Relaxed structures from a DFT study of Sn on Ge's site at the Lomer edge dislocation in Ge (Fd-3m)

They can include metastable forms and reference structures, such as a clean host or a free molecule. Learned potentials proposed many of the starting structures, and made any amorphous part.

The defect in the dipole's cell (Ge559Sn), relaxed in r2SCAN:
560
Lattice="19.962 -20.1924 -2.0262 19.9653 20.1924 1.9898 0 0 16.0607" pbc="T T T"
Ge 20.052 -18.033 -0.017
Ge 22.155 -16.59 -0.021
Ge 18.178 -16.542 -0.014
Ge 20.489 -12.27 -0.018
Ge 24.499 -12.272 -0.024
Ge 16.585 -12.21 -0.014
Ge 12.657 -12.087 -0.012
Ge 10.644 -10.763 -0.01
Ge 14.661 -10.764 -0.013
Ge 18.558 -10.792 -0.016
Ge 22.498 -10.82 -0.022
Ge 26.567 -10.849 -0.025
Ge 8.647 -6.774 -0.008
Ge 12.641 -6.772 -0.012
Ge 16.516 -6.609 -0.014
Ge 20.39 -6.492 -0.019
Ge 24.423 -6.452 -0.023
Ge 28.546 -6.326 -0.011
Ge 32.671 -6.325 -0.014
Ge 10.643 -5.475 -0.01
Ge 6.784 -5.266 -0.008
Ge 14.504 -5.265 -0.012
Ge 18.35 -5.057 -0.017
Ge 22.329 -5.033 -0.021
Ge 26.394 -4.954 -0.023
Ge 34.822 -4.954 -0.03
Ge 9.399 -1.312 -0.009
Ge 11.89 -1.312 -0.01
Ge 5.64 -0.822 -0.004
Ge 15.648 -0.821 -0.015
Ge 1.612 -0.745 -0.001
Ge 19.677 -0.745 -0.017
Ge 23.713 -0.689 -0.018
Ge 37.505 -0.688 -0.033
Ge 27.787 -0.523 -0.005
Ge 33.432 -0.522 -0.013
Ge 30.607 -4.836 0.055
Ge 19.686 -19.443 1.99
Ge 22.334 -15.157 1.987
Ge 18.358 -15.127 1.993
Ge 20.395 -13.696 1.989
Ge 24.424 -13.739 1.984
Ge 16.517 -13.581 1.994
Ge 10.644 -9.428 1.998
Ge 14.66 -9.424 1.994
Ge 18.557 -9.398 1.992
Ge 22.497 -9.368 1.986
Ge 26.563 -9.352 1.988
Ge 30.608 -9.339 1.982
Ge 8.631 -8.104 2
Ge 12.656 -8.103 1.996
Ge 16.585 -7.979 1.994
Ge 20.485 -7.919 1.989
Ge 24.498 -7.92 1.985
Ge 28.573 -7.84 1.99
Ge 10.644 -4.174 1.998
Ge 6.871 -3.905 2
Ge 14.419 -3.905 1.996
Ge 18.168 -3.64 1.99
Ge 22.149 -3.599 1.987
Ge 26.261 -3.492 1.984
Ge 34.958 -3.493 1.978
Ge 30.61 -3.246 2.005
Ge 8.872 -2.599 1.998
Ge 12.416 -2.601 1.997
Ge 5.194 -2.219 2.003
Ge 16.094 -2.218 1.992
Ge 20.043 -2.153 1.99
Ge 24.062 -2.109 1.987
Ge 37.155 -2.108 1.973
Ge 28.229 -1.968 1.982
Ge 32.988 -1.968 1.974
Ge 8.276 1.971 2.002
Ge 13.014 1.971 1.995
Ge 4.108 2.113 2.006
Ge 17.182 2.113 1.991
Ge 21.202 2.159 1.989
Ge 25.145 2.232 1.993
Ge 36.074 2.233 1.982
Ge 28.838 2.604 1.979
Ge 32.381 2.602 1.979
Ge 10.644 3.239 1.998
Ge 6.304 3.496 2.001
Ge 14.984 3.496 1.995
Ge 19.097 3.603 1.991
Ge 23.074 3.649 1.991
Ge 26.833 3.906 1.982
Ge 34.384 3.907 1.978
Ge 30.61 4.178 1.981
Ge 8.62 7.827 2
Ge 12.672 7.826 1.997
Ge 16.754 7.92 1.993
Ge 20.766 7.922 1.989
Ge 24.668 7.982 1.984
Ge 28.598 8.104 1.982
Ge 10.645 9.334 1.999
Ge 14.685 9.343 1.996
Ge 18.755 9.371 1.992
Ge 22.695 9.401 1.986
Ge 26.593 9.426 1.983
Ge 24.738 13.583 1.984
Ge 16.832 13.74 1.994
Ge 20.864 13.701 1.99
Ge 22.902 15.134 1.987
Ge 18.924 15.16 1.99
Ge 20.049 -18.035 3.997
Ge 22.153 -16.591 3.994
Ge 18.172 -16.547 3.997
Ge 20.489 -12.269 3.997
Ge 24.497 -12.274 3.993
Ge 16.585 -12.21 4.001
Ge 12.657 -12.086 4.003
Ge 26.564 -10.854 3.993
Ge 10.644 -10.763 4.005
Ge 14.661 -10.763 4.002
Ge 18.558 -10.792 4
Ge 22.498 -10.82 3.994
Ge 8.647 -6.774 4.007
Ge 12.641 -6.772 4.004
Ge 16.517 -6.609 4.001
Ge 20.391 -6.492 3.996
Ge 24.424 -6.452 3.992
Ge 28.555 -6.308 3.99
Ge 32.662 -6.308 3.987
Ge 10.643 -5.475 4.005
Ge 6.783 -5.266 4.008
Ge 14.505 -5.265 4.003
Ge 18.352 -5.057 3.998
Ge 22.331 -5.034 3.995
Ge 26.396 -4.956 3.991
Ge 34.82 -4.957 3.984
Ge 30.608 -4.774 4.003
Ge 9.399 -1.312 4.006
Ge 11.89 -1.312 4.005
Ge 5.638 -0.822 4.011
Ge 15.65 -0.821 4
Ge 1.607 -0.746 4.013
Ge 19.682 -0.746 3.998
Ge 23.722 -0.691 3.995
Ge 37.496 -0.69 3.98
Ge 27.827 -0.552 3.99
Ge 33.392 -0.551 3.983
Ge 7.865 0.555 4.009
Ge 13.422 0.555 4.002
Ge 3.763 0.694 4.013
Ge 17.525 0.696 3.998
Ge 21.565 0.75 3.995
Ge 25.597 0.826 3.994
Ge 35.622 0.827 3.982
Ge 29.362 1.314 3.986
Ge 31.856 1.313 3.986
Ge 10.645 4.775 4.006
Ge 6.436 4.958 4.009
Ge 14.855 4.957 4.002
Ge 18.919 5.036 3.998
Ge 22.896 5.064 3.997
Ge 26.748 5.268 3.99
Ge 34.471 5.268 3.985
Ge 30.611 5.478 3.989
Ge 8.593 6.307 4.007
Ge 12.696 6.307 4.004
Ge 16.827 6.453 4.001
Ge 20.858 6.496 3.998
Ge 24.735 6.611 3.992
Ge 28.612 6.774 3.99
Ge 32.607 6.776 3.986
Ge 14.691 10.841 4.008
Ge 18.757 10.823 4
Ge 22.696 10.795 3.993
Ge 26.593 10.766 3.991
Ge 24.669 12.213 3.992
Ge 16.755 12.272 4.002
Ge 20.767 12.273 3.996
Ge 12.68 12.353 4.013
Ge 19.106 16.594 3.999
Ge 23.087 16.551 3.995
Ge 21.211 18.038 3.995
Ge 19.687 -19.443 6.005
Ge 22.333 -15.158 6.002
Ge 18.357 -15.128 6.004
Ge 20.395 -13.696 6.002
Ge 24.422 -13.742 5.999
Ge 16.517 -13.581 6.009
Ge 10.644 -9.428 6.013
Ge 14.661 -9.424 6.01
Ge 18.557 -9.398 6.007
Ge 22.497 -9.368 6.001
Ge 26.567 -9.346 5.997
Ge 30.608 -9.336 5.995
Ge 8.631 -8.104 6.015
Ge 12.656 -8.103 6.011
Ge 16.585 -7.979 6.009
Ge 20.485 -7.919 6.004
Ge 24.498 -7.92 5.999
Ge 28.58 -7.829 5.996
Ge 10.644 -4.174 6.013
Ge 6.871 -3.905 6.015
Ge 14.419 -3.904 6.011
Ge 18.169 -3.64 6.005
Ge 22.151 -3.599 6.002
Ge 26.266 -3.493 5.998
Ge 34.952 -3.493 5.991
Ge 30.61 -3.237 5.996
Ge 8.872 -2.599 6.013
Ge 12.416 -2.601 6.012
Ge 5.193 -2.22 6.018
Ge 16.095 -2.218 6.007
Ge 20.045 -2.154 6.005
Ge 24.066 -2.11 6.002
Ge 37.151 -2.109 5.987
Ge 28.236 -1.968 5.998
Ge 32.981 -1.968 5.991
Ge 8.275 1.97 6.016
Ge 13.014 1.97 6.01
Ge 4.106 2.112 6.02
Ge 17.184 2.113 6.006
Ge 21.204 2.157 6.002
Ge 25.154 2.223 6
Ge 36.064 2.224 5.989
Ge 28.837 2.602 5.995
Ge 32.382 2.6 5.994
Ge 10.643 3.238 6.013
Ge 6.303 3.495 6.016
Ge 14.985 3.495 6.01
Ge 19.099 3.602 6.005
Ge 23.08 3.644 6.003
Ge 26.833 3.906 5.997
Ge 34.384 3.907 5.993
Ge 30.61 4.175 5.995
Ge 8.619 7.825 6.015
Ge 12.672 7.825 6.013
Ge 16.756 7.917 6.01
Ge 20.765 7.923 6.004
Ge 24.668 7.982 5.999
Ge 28.597 8.105 5.997
Ge 10.645 9.332 6.014
Ge 14.687 9.338 6.013
Ge 18.755 9.371 6.007
Ge 22.695 9.401 6.001
Ge 26.593 9.427 5.999
Ge 24.738 13.583 5.999
Ge 16.831 13.74 6.009
Ge 20.862 13.701 6.005
Ge 22.901 15.134 6.002
Ge 18.922 15.159 6.005
Ge 20.051 -18.034 8.012
Ge 22.154 -16.591 8.009
Ge 18.178 -16.543 8.01
Ge 20.488 -12.27 8.011
Ge 24.497 -12.275 8.005
Ge 16.585 -12.211 8.016
Ge 12.657 -12.087 8.018
Ge 26.564 -10.854 8.002
Ge 10.644 -10.764 8.02
Ge 14.66 -10.764 8.017
Ge 18.557 -10.793 8.015
Ge 22.497 -10.821 8.008
Ge 8.647 -6.774 8.022
Ge 12.641 -6.772 8.019
Ge 16.517 -6.609 8.017
Ge 20.391 -6.492 8.011
Ge 24.424 -6.452 8.006
Ge 28.555 -6.309 8.002
Ge 32.662 -6.309 7.999
Ge 10.643 -5.475 8.021
Ge 6.784 -5.266 8.023
Ge 14.505 -5.265 8.018
Ge 18.352 -5.057 8.013
Ge 22.331 -5.034 8.01
Ge 26.396 -4.957 8.005
Ge 34.82 -4.957 7.998
Ge 30.608 -4.774 7.988
Ge 9.398 -1.312 8.021
Ge 11.89 -1.312 8.02
Ge 5.638 -0.822 8.026
Ge 15.65 -0.821 8.015
Ge 1.607 -0.746 8.028
Ge 19.682 -0.746 8.013
Ge 23.722 -0.691 8.009
Ge 37.496 -0.69 7.994
Ge 27.827 -0.551 8.006
Ge 33.392 -0.551 7.998
Ge 7.865 0.555 8.024
Ge 13.422 0.555 8.017
Ge 3.763 0.694 8.028
Ge 17.525 0.696 8.013
Ge 21.565 0.75 8.01
Ge 25.597 0.826 8.008
Ge 35.622 0.828 7.996
Ge 29.362 1.314 8.003
Ge 31.856 1.314 8.003
Ge 10.645 4.774 8.021
Ge 6.435 4.957 8.024
Ge 14.855 4.956 8.017
Ge 18.92 5.035 8.013
Ge 22.896 5.063 8.008
Ge 26.748 5.268 8.005
Ge 34.471 5.269 8
Ge 30.61 5.478 8.001
Ge 8.593 6.306 8.022
Ge 12.696 6.305 8.019
Ge 16.829 6.45 8.016
Ge 20.858 6.496 8.011
Ge 24.735 6.611 8.006
Ge 28.612 6.774 8.004
Ge 32.607 6.776 8
Ge 14.687 10.846 8.018
Ge 18.757 10.823 8.015
Ge 22.696 10.795 8.008
Ge 26.593 10.766 8.006
Ge 24.669 12.213 8.007
Ge 16.755 12.272 8.016
Ge 20.767 12.273 8.011
Ge 12.673 12.364 8.019
Ge 19.104 16.594 8.014
Ge 23.085 16.552 8.01
Ge 21.209 18.038 8.01
Ge 19.692 -19.442 10.02
Ge 22.334 -15.157 10.018
Ge 18.357 -15.129 10.021
Ge 20.395 -13.697 10.019
Ge 24.424 -13.739 10.014
Ge 16.517 -13.581 10.024
Ge 10.644 -9.428 10.028
Ge 14.66 -9.425 10.024
Ge 18.557 -9.398 10.022
Ge 22.497 -9.368 10.016
Ge 26.563 -9.352 10.007
Ge 30.608 -9.339 10.007
Ge 8.631 -8.104 10.03
Ge 12.655 -8.103 10.026
Ge 16.584 -7.979 10.024
Ge 20.485 -7.919 10.019
Ge 24.498 -7.92 10.014
Ge 28.572 -7.84 10.002
Ge 10.644 -4.174 10.028
Ge 6.871 -3.905 10.03
Ge 14.418 -3.904 10.026
Ge 18.167 -3.64 10.02
Ge 22.148 -3.599 10.017
Ge 26.26 -3.492 10.011
Ge 34.958 -3.493 10.005
Ge 30.609 -3.244 9.986
Ge 8.872 -2.599 10.028
Ge 12.416 -2.6 10.028
Ge 5.194 -2.219 10.034
Ge 16.094 -2.218 10.023
Ge 20.043 -2.153 10.02
Ge 24.061 -2.109 10.017
Ge 37.155 -2.108 10.002
Ge 28.228 -1.968 10.014
Ge 32.988 -1.968 10.006
Ge 8.275 1.97 10.032
Ge 13.014 1.97 10.025
Ge 4.108 2.112 10.035
Ge 17.182 2.113 10.02
Ge 21.202 2.158 10.017
Ge 25.145 2.231 10.008
Ge 36.073 2.233 9.997
Ge 28.838 2.605 10.01
Ge 32.381 2.603 10.01
Ge 10.643 3.239 10.029
Ge 6.304 3.495 10.032
Ge 14.984 3.495 10.025
Ge 19.097 3.602 10.021
Ge 23.074 3.649 10.015
Ge 26.833 3.906 10.012
Ge 34.384 3.907 10.008
Ge 30.61 4.178 10.009
Ge 8.619 7.825 10.028
Ge 12.672 7.825 10.026
Ge 16.756 7.917 10.022
Ge 20.766 7.922 10.019
Ge 24.668 7.981 10.014
Ge 28.598 8.104 10.012
Ge 10.645 9.332 10.027
Ge 14.688 9.338 10.022
Ge 18.755 9.37 10.022
Ge 22.696 9.4 10.016
Ge 26.593 9.426 10.013
Ge 24.738 13.583 10.014
Ge 16.831 13.739 10.024
Ge 20.862 13.701 10.02
Ge 22.901 15.134 10.017
Ge 18.922 15.159 10.021
Ge 30.608 -4.834 11.936
Ge 20.052 -18.033 12.028
Ge 22.155 -16.59 12.025
Ge 18.176 -16.545 12.028
Ge 20.489 -12.27 12.027
Ge 24.499 -12.272 12.022
Ge 16.585 -12.21 12.032
Ge 12.657 -12.087 12.034
Ge 10.644 -10.764 12.036
Ge 14.661 -10.764 12.032
Ge 18.558 -10.793 12.03
Ge 22.498 -10.82 12.024
Ge 26.567 -10.849 12.02
Ge 8.647 -6.774 12.037
Ge 12.641 -6.772 12.034
Ge 16.516 -6.609 12.031
Ge 20.39 -6.492 12.026
Ge 24.423 -6.452 12.021
Ge 28.547 -6.325 12.002
Ge 32.671 -6.326 12
Ge 10.643 -5.475 12.036
Ge 6.784 -5.266 12.038
Ge 14.504 -5.265 12.034
Ge 18.35 -5.057 12.029
Ge 22.329 -5.033 12.025
Ge 26.394 -4.954 12.019
Ge 34.822 -4.955 12.012
Ge 9.399 -1.312 12.036
Ge 11.89 -1.312 12.035
Ge 5.64 -0.822 12.041
Ge 15.648 -0.821 12.03
Ge 1.612 -0.745 12.043
Ge 19.678 -0.745 12.027
Ge 23.713 -0.69 12.023
Ge 37.505 -0.688 12.008
Ge 27.789 -0.523 12.001
Ge 33.429 -0.522 11.993
Ge 7.866 0.555 12.039
Ge 13.421 0.556 12.032
Ge 3.765 0.695 12.043
Ge 17.523 0.696 12.028
Ge 21.559 0.751 12.025
Ge 25.577 0.841 12.014
Ge 35.641 0.842 12.002
Ge 29.36 1.313 12.018
Ge 31.858 1.313 12.017
Ge 10.645 4.775 12.036
Ge 6.436 4.958 12.039
Ge 14.854 4.957 12.032
Ge 18.919 5.036 12.028
Ge 22.896 5.062 12.025
Ge 26.747 5.267 12.02
Ge 34.471 5.268 12.015
Ge 30.61 5.478 12.017
Ge 8.593 6.307 12.037
Ge 12.696 6.307 12.034
Ge 16.827 6.453 12.031
Ge 20.858 6.495 12.027
Ge 24.735 6.611 12.022
Ge 28.612 6.774 12.02
Ge 32.607 6.776 12.016
Ge 14.691 10.84 12.027
Ge 18.757 10.823 12.029
Ge 22.697 10.795 12.023
Ge 26.593 10.766 12.021
Ge 24.669 12.212 12.022
Ge 16.755 12.272 12.031
Ge 20.767 12.273 12.026
Ge 12.68 12.352 12.025
Ge 19.106 16.593 12.029
Ge 23.087 16.551 12.025
Ge 21.211 18.038 12.026
Ge 19.692 -19.442 14.036
Ge 22.335 -15.156 14.033
Ge 18.357 -15.128 14.037
Ge 20.395 -13.696 14.034
Ge 24.424 -13.738 14.03
Ge 16.517 -13.581 14.039
Ge 10.644 -9.428 14.043
Ge 14.661 -9.425 14.04
Ge 18.557 -9.398 14.038
Ge 22.498 -9.368 14.031
Ge 26.569 -9.343 14.028
Ge 30.608 -9.337 14.025
Ge 8.631 -8.104 14.045
Ge 12.656 -8.103 14.041
Ge 16.585 -7.979 14.039
Ge 20.485 -7.919 14.034
Ge 24.499 -7.919 14.029
Ge 28.583 -7.828 14.025
Ge 10.644 -4.174 14.043
Ge 6.873 -3.905 14.045
Ge 14.417 -3.904 14.041
Ge 18.163 -3.64 14.036
Ge 22.136 -3.599 14.032
Ge 26.229 -3.491 14.028
Ge 34.989 -3.491 14.021
Sn 30.61 -3.17 14.026
Ge 8.873 -2.599 14.044
Ge 12.415 -2.601 14.043
Ge 5.197 -2.219 14.049
Ge 16.091 -2.218 14.038
Ge 20.035 -2.153 14.036
Ge 24.043 -2.108 14.033
Ge 37.173 -2.108 14.018
Ge 28.122 -1.897 14.029
Ge 33.095 -1.897 14.021
Ge 8.276 1.971 14.047
Ge 13.014 1.971 14.04
Ge 17.182 2.114 14.036
Ge 21.201 2.159 14.033
Ge 25.148 2.229 14.031
Ge 36.07 2.23 14.02
Ge 28.837 2.603 14.026
Ge 32.382 2.601 14.025
Ge 10.644 3.239 14.044
Ge 6.305 3.496 14.047
Ge 14.983 3.496 14.04
Ge 19.096 3.603 14.036
Ge 23.076 3.647 14.033
Ge 26.833 3.906 14.028
Ge 34.384 3.907 14.023
Ge 30.61 4.177 14.025
Ge 8.62 7.827 14.045
Ge 12.672 7.826 14.042
Ge 16.754 7.92 14.039
Ge 20.766 7.922 14.034
Ge 24.668 7.981 14.029
Ge 28.597 8.104 14.027
Ge 10.645 9.334 14.043
Ge 14.685 9.343 14.04
Ge 18.755 9.371 14.037
Ge 22.695 9.4 14.031
Ge 26.593 9.426 14.029
Ge 24.739 13.583 14.029
Ge 16.832 13.74 14.039
Ge 20.864 13.7 14.034
Ge 22.902 15.134 14.033
Ge 18.924 15.16 14.036
Ge 4.108 2.113 14.051
Ge 13.421 0.556 16.048
Ge 17.522 0.696 16.044
Ge 21.559 0.751 16.041
Ge 25.576 0.842 16.049
Ge 35.642 0.843 16.037
Ge 29.36 1.312 16.033
Ge 31.858 1.312 16.032
Ge 14.854 4.958 16.048
Ge 18.918 5.036 16.044
Ge 22.896 5.063 16.041
Ge 26.747 5.268 16.036
Ge 34.471 5.268 16.031
Ge 30.61 5.478 16.033
Ge 12.696 6.308 16.05
Ge 16.827 6.453 16.047
Ge 20.858 6.496 16.043
Ge 24.735 6.611 16.037
Ge 28.612 6.774 16.035
Ge 32.607 6.776 16.031
Ge 14.686 10.849 16.048
Ge 18.757 10.823 16.045
Ge 22.696 10.795 16.039
Ge 26.593 10.766 16.036
Ge 24.669 12.213 16.037
Ge 16.755 12.273 16.046
Ge 20.767 12.273 16.042
Ge 12.67 12.364 16.05
Ge 19.119 16.594 16.044
Ge 23.091 16.552 16.041
Ge 21.218 18.039 16.041
Ge 7.866 0.555 16.055
Ge 3.766 0.695 16.059
Ge 10.645 4.776 16.051
Ge 6.436 4.958 16.055
Ge 8.593 6.308 16.052
